Relaxed structures from a DFT study of an O vacancy near the interface of nitrided SiO2 on the polar faces of 4H-SiC

They can include metastable forms and reference structures, such as a clean host or a free molecule. Learned potentials proposed many of the starting structures, and made any amorphous part.

A periodic cell (C166H6N26O123Si244), relaxed in HSE06:
565
Lattice="10.6704 11.089 0 -11.524 11.089 0 -0.4669 -0.38 26.8402" pbc="T T T"
C -3.532 11.789 0.552
C 7.565 11.789 0.559
C 3.288 7.294 0.705
C 0.203 7.945 0.698
C -9.49 13.15 0.728
C 1.606 13.15 0.731
C 2.863 18.382 0.711
C -0.221 19.033 0.7
C -0.966 2.94 0.819
C -4.759 6.517 0.77
C -1.393 14.029 0.822
C -5.187 17.607 0.767
C 1.214 5.059 0.883
N -2.722 8.785 0.914
N 8.375 8.785 0.915
N -5.69 9.565 0.896
N 5.407 9.565 0.896
N -0.552 10.969 0.922
N 10.546 10.968 0.922
C 0.789 16.148 0.888
N -1.85 5.823 1.034
N -8.646 10.247 0.966
N 2.452 10.248 0.965
N -6.515 12.464 0.951
N 4.581 12.465 0.952
N -4.427 14.696 0.997
N 6.669 14.696 0.997
N -7.328 15.372 0.998
N 3.768 15.372 1.001
N -2.276 16.912 1.036
Si -6.069 7.854 1.309
Si 5.026 7.854 1.307
Si -1.051 9.287 1.319
Si -3.992 10.007 1.276
Si 7.105 10.006 1.278
Si -1.793 12.222 1.327
Si 9.305 12.222 1.327
Si -1.477 20.375 1.319
Si 0.767 3.332 1.443
Si 2.946 5.517 1.442
Si -3.051 7.076 1.427
Si 1.992 8.549 1.351
Si -6.957 10.757 1.388
Si 4.14 10.757 1.388
Si -9.945 11.412 1.378
Si 1.152 11.412 1.379
Si -4.839 12.989 1.369
Si 6.257 12.99 1.372
Si -7.762 13.677 1.385
Si 3.335 13.677 1.388
Si 0.34 14.42 1.446
Si 2.52 16.606 1.447
Si -3.478 18.164 1.426
Si 1.566 19.638 1.354
Si -2.321 4.135 1.455
Si -0.161 6.249 1.487
Si -2.748 15.224 1.457
Si -5.68 15.866 1.457
Si 5.416 15.866 1.458
Si -0.588 17.337 1.489
C -6.104 7.771 3.219
C 4.992 7.772 3.218
C 1.991 8.495 3.246
C -0.971 9.237 3.228
C -3.968 10.029 3.203
C 7.129 10.028 3.204
C -1.84 12.22 3.229
C 9.257 12.22 3.229
C 1.565 19.584 3.248
C -1.398 20.325 3.228
C 0.747 3.332 3.308
C -2.266 4.086 3.319
C 2.882 5.563 3.309
C -0.12 6.286 3.336
C -3.119 7.056 3.298
C -6.955 10.731 3.271
C 4.142 10.731 3.271
C -9.945 11.466 3.266
C 1.152 11.466 3.267
C -4.812 12.942 3.258
C 6.285 12.942 3.26
C -7.81 13.678 3.277
C 3.286 13.678 3.279
C 0.32 14.42 3.311
C -2.693 15.174 3.321
C -5.667 15.916 3.32
C 5.429 15.916 3.322
C 2.455 16.652 3.313
C -0.547 17.374 3.338
C -3.547 18.144 3.298
Si 0.3 1.603 3.898
Si 2.454 3.828 3.925
Si -0.549 4.559 3.936
Si -3.541 5.327 3.937
Si 4.583 6.061 3.92
Si 1.591 6.785 3.922
Si -1.408 7.537 3.92
Si -4.399 8.297 3.876
Si 6.698 8.296 3.877
Si -7.389 9.003 3.88
Si 3.708 9.003 3.88
Si 0.722 9.737 3.888
Si -2.259 10.485 3.861
Si 8.838 10.485 3.86
Si -5.247 11.228 3.894
Si 5.85 11.227 3.895
Si -8.237 11.957 3.907
Si 2.86 11.956 3.908
Si -0.127 12.691 3.9
Si -3.117 13.439 3.905
Si 7.981 13.439 3.904
Si -6.096 14.176 3.912
Si 5 14.176 3.913
Si 2.027 14.916 3.929
Si -0.977 15.647 3.939
Si -3.968 16.416 3.939
Si 4.156 17.15 3.922
Si 1.163 17.873 3.925
Si -1.836 18.625 3.922
Si 0.295 20.826 3.888
C 0.299 1.604 5.787
C 2.447 3.831 5.807
C -0.549 4.565 5.812
C -3.541 5.322 5.815
C 4.58 6.059 5.805
C 1.587 6.788 5.809
C -1.41 7.534 5.804
C -4.404 8.28 5.782
C 6.694 8.278 5.783
C -7.388 9 5.785
C 3.71 9 5.785
C 0.727 9.733 5.784
C -2.262 10.477 5.765
C 8.835 10.476 5.764
C -5.249 11.223 5.793
C 5.848 11.223 5.793
C -8.235 11.959 5.798
C 2.862 11.959 5.8
C -0.128 12.692 5.79
C -3.113 13.435 5.796
C 7.985 13.436 5.794
C -6.091 14.178 5.799
C 5.005 14.178 5.8
C 2.019 14.919 5.81
C -0.976 15.653 5.816
C -3.967 16.41 5.817
C 4.152 17.149 5.806
C 1.159 17.876 5.812
C -1.838 18.622 5.806
C 0.299 20.821 5.783
Si 0.736 3.331 6.414
Si -2.264 4.08 6.412
Si 2.876 5.559 6.422
Si -0.128 6.301 6.416
Si -3.119 7.047 6.425
Si -6.104 7.781 6.425
Si 4.994 7.78 6.426
Si 2.007 8.509 6.43
Si -0.98 9.255 6.419
Si -3.969 9.995 6.414
Si 7.128 9.994 6.414
Si -6.957 10.725 6.419
Si 4.141 10.725 6.42
Si -9.944 11.455 6.404
Si 1.154 11.455 6.407
Si -1.835 12.194 6.403
Si 9.263 12.194 6.399
Si -4.817 12.944 6.425
Si 6.28 12.944 6.423
Si -7.796 13.685 6.417
Si 3.3 13.685 6.419
Si 0.308 14.419 6.418
Si -2.692 15.168 6.416
Si -5.672 15.908 6.431
Si 5.425 15.909 6.428
Si 2.448 16.648 6.424
Si -0.557 17.388 6.421
Si -3.546 18.134 6.429
Si 1.579 19.598 6.43
Si -1.408 20.343 6.419
C -1.408 1.098 8.277
C 0.736 3.332 8.294
C -2.27 4.085 8.283
C -5.25 4.817 8.315
C 2.879 5.558 8.299
C -0.133 6.305 8.291
C -3.116 7.041 8.316
C -6.106 7.773 8.315
C 4.993 7.772 8.316
C -9.094 8.505 8.326
C 2.006 8.507 8.326
C -0.978 9.257 8.311
C -3.971 9.99 8.306
C 7.127 9.988 8.307
C -6.959 10.721 8.314
C 4.139 10.722 8.316
C -9.941 11.448 8.283
C 1.157 11.449 8.286
C -1.835 12.188 8.281
C -4.818 12.946 8.314
C 6.279 12.946 8.311
C -7.791 13.688 8.294
C 3.306 13.687 8.296
C 0.307 14.42 8.3
C -2.698 15.171 8.288
C -5.676 15.904 8.318
C 2.45 16.646 8.301
C -0.563 17.39 8.297
C -3.542 18.126 8.322
C -1.406 20.343 8.311
Si -1.005 2.832 8.866
Si -3.966 3.588 8.937
Si 1.164 5.092 8.891
Si -1.829 5.8 8.934
Si -4.825 6.542 8.945
Si -2.685 8.768 8.942
Si -5.677 9.49 8.948
Si 5.42 9.49 8.95
Si -11.641 10.978 8.936
Si -0.543 10.98 8.941
Si -3.538 11.713 8.94
Si 7.56 11.712 8.936
Si -6.528 12.449 8.941
Si 4.57 12.45 8.942
Si -9.489 13.162 8.888
Si 1.608 13.162 8.892
Si -1.434 13.921 8.875
Si -4.392 14.675 8.944
Si 0.736 16.178 8.895
Si -2.258 16.882 8.946
Si -3.112 19.854 8.944
Si -7.81 7.273 8.959
Si 3.288 7.274 8.96
Si 0.292 8.017 8.954
Si -8.669 10.229 8.955
Si 2.43 10.23 8.958
Si -7.38 15.411 8.952
Si 3.717 15.411 8.951
Si -5.252 17.63 8.95
Si -0.137 19.103 8.956
C -1.012 2.829 10.713
C -9.478 13.15 10.747
C -1.442 13.917 10.724
C -3.958 3.592 10.829
C 1.166 5.103 10.75
C -1.824 5.795 10.834
C -4.821 6.54 10.838
C -2.682 8.775 10.834
C -5.683 9.478 10.847
C 5.413 9.478 10.848
C -11.633 10.985 10.839
C -0.536 10.988 10.844
C -3.536 11.716 10.835
C 7.561 11.716 10.831
C -6.535 12.448 10.832
C 4.566 12.449 10.835
C 1.618 13.151 10.752
C -4.387 14.678 10.839
C 0.738 16.189 10.755
C -5.249 17.627 10.844
C -3.111 19.858 10.837
C -7.818 7.263 10.863
C 3.28 7.264 10.865
C 0.28 8.012 10.861
C -8.677 10.22 10.864
C 2.424 10.223 10.867
C -7.377 15.412 10.859
C 3.721 15.412 10.858
C -2.256 16.87 10.853
C -0.151 19.096 10.862
Si 0.732 3.329 11.14
Si 0.302 14.416 11.149
Si -1.388 1.138 11.433
Si -2.231 4.058 11.435
Si -3.106 7.043 11.433
Si -1.818 12.229 11.446
Si -4.826 12.954 11.442
Si 6.273 12.957 11.438
Si -3.535 18.125 11.443
Si -5.231 4.817 11.476
Si 2.844 5.535 11.491
Si -0.12 6.271 11.488
Si -6.111 7.745 11.49
Si 4.986 7.746 11.495
Si -9.116 8.486 11.483
Si 1.985 8.489 11.487
Si -0.979 9.276 11.475
Si -3.978 9.994 11.457
Si 7.119 9.993 11.454
Si -6.961 10.719 11.457
Si 4.14 10.721 11.463
Si -9.935 11.478 11.501
Si 1.163 11.478 11.505
Si -7.82 13.683 11.461
Si 3.278 13.684 11.463
Si -2.665 15.127 11.471
Si -5.659 15.904 11.482
Si 2.417 16.623 11.491
Si -0.551 17.353 11.494
Si -1.407 20.362 11.474
C 0.733 3.323 12.863
C 0.3 14.409 12.874
C -1.37 1.166 13.33
C -3.097 7.054 13.295
C -3.987 10.005 13.343
C 7.109 10.003 13.338
C -6.972 10.7 13.346
C -1.793 12.248 13.339
C -4.863 12.958 13.299
C 6.257 12.97 13.306
C -3.526 18.135 13.307
C -2.193 4.044 13.351
C -5.19 4.829 13.388
C 2.824 5.496 13.429
C -0.127 6.245 13.441
C -6.129 7.715 13.407
C 4.968 7.716 13.415
C -9.136 8.473 13.366
C 1.969 8.478 13.371
C -0.982 9.304 13.382
C 4.138 10.707 13.352
C -7.84 13.698 13.371
C 3.261 13.698 13.37
C -2.633 15.097 13.415
C -5.618 15.913 13.395
C 2.395 16.583 13.427
C -0.561 17.326 13.445
C -1.414 20.395 13.381
C -9.934 11.5 13.487
C 1.169 11.5 13.492
Si 0.356 1.835 13.885
Si -2.69 2.353 13.92
Si 2.207 3.73 13.88
Si -0.374 4.376 13.891
Si -3.43 5.328 13.917
Si -1.418 7.577 13.95
Si -7.419 8.972 13.916
Si 3.684 8.978 13.928
Si -2.286 10.547 13.943
Si 8.802 10.549 13.938
Si -5.286 11.239 13.935
Si 5.83 11.247 13.941
Si -0.068 12.916 13.892
Si 1.781 14.817 13.883
Si -0.808 15.456 13.91
Si -3.861 16.407 13.939
Si -6.545 5.958 14.047
Si -4.398 8.258 13.965
Si 6.699 8.257 13.968
Si -8.192 11.973 14.001
Si 2.912 11.975 14.006
Si -3.151 13.37 14.024
Si -6.105 14.209 13.984
Si 4.996 14.217 13.985
Si -1.846 18.665 13.955
Si 4.552 5.956 14.052
Si 1.568 6.728 14.082
Si -10.381 9.737 14.058
Si 0.72 9.737 14.064
Si 1.133 17.81 14.079
C 0.732 3.292 15.175
C 0.308 14.376 15.188
H -4.387 8.249 15.445
H 6.711 8.258 15.449
O -3.129 5.452 15.529
O -7.612 8.934 15.537
O -2.703 2.187 15.558
O 3.484 8.939 15.55
O 8.551 10.735 15.572
O -2.526 10.799 15.571
O -7.881 12.068 15.623
O 3.224 12.067 15.628
O -3.569 16.542 15.553
O 4.559 5.674 15.693
N -1.589 7.776 15.66
N -5.22 11.521 15.671
N 5.878 11.505 15.682
N 4.958 14.204 15.745
O 4.127 16.769 15.687
N -2.013 18.868 15.667
N 0.737 9.425 15.808
N -6.116 14.197 15.752
N 0.312 20.514 15.802
N 1.638 6.796 15.861
N 1.198 17.88 15.856
Si -3.575 12.01 16.016
Si 7.499 11.842 16.183
H 0.715 3.264 16.263
Si -8.968 8.432 16.268
Si 2.129 8.44 16.286
Si -6.463 12.559 16.284
Si 4.642 12.566 16.285
H 0.305 14.347 16.276
Si -2.094 6.317 16.42
Si -2.532 17.419 16.434
O -0.723 5.443 16.684
Si -0.618 8.774 16.688
Si -6.499 15.59 16.732
Si 4.603 15.599 16.726
O -1.165 16.539 16.71
Si -1.038 19.87 16.69
Si 0.616 6.26 17.175
Si 0.185 17.355 17.181
O -3.572 12.237 17.613
O -4.963 5.207 17.7
O -2.843 6.761 17.749
O 0.028 7.684 17.713
O -5.393 16.267 17.718
O -3.302 17.878 17.747
O -0.396 18.781 17.721
O -8.512 8.422 17.792
O 2.574 8.447 17.817
O -1.32 9.696 17.813
O 7.492 11.947 17.762
O -7.601 15.027 17.82
O 3.524 15.037 17.838
O -1.726 20.802 17.814
O -6.633 12.615 17.898
O 4.509 12.624 17.901
Si -4.211 6.387 18.504
Si -4.643 17.449 18.523
O 1.155 5.668 18.609
O -5.109 7.733 18.614
O 0.736 16.766 18.612
O 5.954 7.676 18.691
O -0.084 11.753 18.744
Si -7.549 13.682 18.736
Si 3.599 13.69 18.746
O 0.23 0.697 18.85
O -9.038 13.094 18.924
O 2.12 13.086 18.925
O -4.994 10.428 19.103
Si -3.881 11.626 19.087
Si -1.075 10.538 19.163
Si 10.001 10.48 19.216
Si -8.611 8.896 19.313
O 5.997 10.337 19.299
O -9.073 10.443 19.308
Si 7.18 11.45 19.256
Si 2.459 8.858 19.358
O 2.095 10.429 19.402
Si 1.325 11.846 19.535
Si -9.831 11.853 19.545
Si -5.514 8.955 19.603
O -2.507 11.022 19.637
Si 5.522 8.836 19.736
O 8.543 10.785 19.765
O -3.674 5.868 19.933
O -7.103 8.912 19.88
O -4.068 16.933 19.933
Si 0.667 6.389 20.021
O 3.936 8.746 19.989
O -4.144 12.903 20.041
Si 0.278 17.503 20.026
O -0.967 6.215 20.11
O 1.399 7.858 20.081
O 6.98 12.79 20.128
O -1.363 17.343 20.129
O 1.06 18.951 20.079
O -6.951 13.883 20.213
O 4.197 13.885 20.225
O -0.428 9.908 20.549
O -0.804 20.922 20.556
Si -2.305 5.507 20.723
Si -2.701 16.634 20.745
O -2.195 3.876 20.773
O -2.592 15.005 20.826
O -4.839 8.595 21.014
O 6.219 8.477 21.139
O 0.993 12.018 21.122
O -10.091 11.965 21.153
Si -3.181 2.699 21.305
Si -3.63 13.836 21.273
O 1.176 5.683 21.393
O 0.774 16.79 21.398
Si -6.406 13.726 21.722
Si 4.707 13.707 21.743
Si -10.882 10.698 21.819
Si 0.2 10.764 21.804
O -4.998 14.519 21.833
O 6.128 14.472 21.876
O -3.38 10.418 22.098
O -2.518 6.036 22.224
O 7.611 10.435 22.162
O -6.059 12.199 22.155
O 5.018 12.172 22.173
O -2.945 17.215 22.224
Si -4.429 9.246 22.412
O -2.936 12.953 22.443
O -2.44 1.851 22.474
Si 6.618 9.219 22.498
O -0.564 0.077 22.76
O -9.834 9.934 22.792
O 1.245 9.982 22.769
O -0.97 11.277 22.767
O -7.53 14.223 22.754
O 3.579 14.22 22.762
Si 1.287 5.785 22.997
Si 8.55 11.438 22.995
Si -2.542 11.473 22.967
Si 0.874 16.882 23.002
O -5.69 9.854 23.21
O -3.748 8.13 23.309
O 5.333 9.822 23.261
O 7.355 8.166 23.429
O 1.836 4.371 23.52
Si -3.362 6.59 23.462
O 2.342 6.916 23.455
Si -6.208 11.343 23.52
Si 4.864 11.332 23.547
O 1.421 15.466 23.518
Si -3.784 17.703 23.491
O 1.92 18.017 23.468
O -4.698 5.706 23.689
O -5.122 16.813 23.687
O -0.091 6.12 23.758
O -7.77 11.291 23.844
O -0.511 17.206 23.758
O 3.304 11.312 23.878
Si 3.188 3.678 24.031
Si 2.766 14.764 24.036
Si -9.048 10.373 24.146
Si 2.024 10.382 24.14
O -2.915 11.134 24.524
O 8.204 11.124 24.562
O -6.507 7.333 24.696
O 4.578 7.336 24.69
O 4.193 4.705 24.772
Si -5.802 5.877 24.842
Si 5.29 5.885 24.836
O -2.457 6.574 24.784
Si -8.102 7.538 24.805
Si 2.981 7.536 24.792
O -5.383 11.97 24.786
O 5.721 11.957 24.793
O 3.767 15.789 24.784
O -2.876 17.636 24.806
O -8.533 9.07 24.926
O 2.531 9.064 24.898
Si -0.983 6.063 25.106
O 1.087 11.245 25.125
O -9.99 11.251 25.114
O -8.869 13.647 25.07
O 2.221 13.646 25.072
Si -1.394 17.145 25.112
O -0.041 2.189 25.233
O -0.47 13.273 25.236
O -2.819 2.369 25.368
O -3.242 13.461 25.366
O -1.142 4.486 25.485
Si -3.917 11.963 25.508
Si 7.184 11.958 25.521
O -1.549 15.57 25.493
Si 1.437 1.673 25.689
Si 1.006 12.759 25.692
Si -1.361 2.923 25.842
Si -1.785 14.01 25.847
O 2.537 6.736 26.14
O -0.307 7.144 26.146
O 2.119 17.82 26.146
O -0.721 18.232 26.147
O -4.99 5.88 26.23
O -5.423 16.974 26.226
H 0.783 4.687 26.634
H 0.36 15.774 26.639
